Relaxed surfaces of As2Si5 (C2/m)

Miller indices refer to the conventional cell with roughly a = 16.7 Å, b = 3.8 Å, c = 12.7 Å, beta = 128.5°. A slab's termination, or an adsorbate's site, needn't be the most stable one. Unless it was free, the lattice is the bulk crystal's, which may come from another functional.

A (001) slab (8 As and 20 Si atoms), relaxed in r2SCAN:
28
Lattice="3.7568 0 0 -1.8784 8.2282 0 0 0 31.7257" pbc="T T F"
As 1.878 6.593 7.066
Si 0 8.016 7.114
As 0 2.999 7.902
Si 1.878 1.644 8.516
Si 1.878 5.931 9.382
Si 0 4.58 9.696
Si 1.878 0.779 10.694
Si 1.878 7.656 10.972
Si 0 3.821 11.931
Si 1.878 2.484 12.291
Si 1.878 6.795 13.169
As 0 5.409 13.713
As 1.878 1.845 14.589
Si 0 0.356 14.728
Si 1.878 7.872 16.997
As 0 6.383 17.137
As 1.878 2.82 18.013
Si 0 1.433 18.557
Si 0 5.744 19.435
Si 1.878 4.407 19.795
Si 0 0.572 20.753
Si 0 7.449 21.032
Si 1.878 3.648 22.03
Si 0 2.297 22.344
Si 0 6.584 23.209
As 1.878 5.229 23.824
Si 1.878 0.212 24.611
As 0 1.635 24.66

A (20-1) slab (8 As and 20 Si atoms), relaxed in r2SCAN:
28
Lattice="3.7568 0 0 1.8784 10.0647 0 0 0 29.5959" pbc="T T F"
Si 3.757 5.496 7.384
As 3.757 3.071 7.636
Si 1.878 6.42 8.36
As 1.878 8.782 8.757
Si 1.878 2.959 9.143
Si 1.878 5.014 10.224
Si 3.757 9.03 10.255
Si 1.878 1.292 10.813
Si 3.757 5.408 11.505
Si 3.757 7.64 12.205
As 3.757 1.472 12.309
Si 3.757 3.727 13.126
As 1.878 8.188 13.601
Si 1.878 4.021 14.475
Si 1.878 6.322 15.121
As 1.878 2.155 15.995
Si 3.757 6.616 16.47
As 3.757 8.871 17.287
Si 3.757 2.702 17.391
Si 3.757 4.935 18.091
Si 1.878 9.051 18.782
Si 3.757 1.313 19.341
Si 1.878 5.329 19.372
Si 1.878 7.384 20.453
As 1.878 1.56 20.839
Si 1.878 3.922 21.236
As 3.757 7.272 21.96
Si 3.757 4.847 22.211

A (100) slab (8 As and 20 Si atoms), relaxed in r2SCAN:
28
Lattice="3.7568 0 0 0 12.9281 0 0 0 28.4959" pbc="T T F"
As 0 12.814 7.299
Si 1.878 11.648 8.149
Si 0 1.866 8.742
Si 1.878 9.683 9.27
As 0 8.292 9.781
Si 1.878 1.318 10.026
Si 1.878 11.861 10.561
Si 0 11.385 11.829
As 1.878 2.684 11.99
Si 0 9.068 12.058
Si 0 1.943 13.27
As 1.878 6.019 13.263
Si 1.878 8.403 13.257
Si 0 12.587 13.821
Si 0 5.539 14.675
Si 0 3.254 15.226
Si 1.878 9.723 15.239
As 1.878 12.107 15.233
Si 0 9.057 16.438
As 1.878 2.514 16.506
Si 0 6.74 16.666
Si 1.878 6.265 17.935
Si 1.878 3.879 18.47
As 0 9.833 18.715
Si 1.878 8.443 19.225
Si 0 3.331 19.754
Si 1.878 6.477 20.347
As 0 5.312 21.196
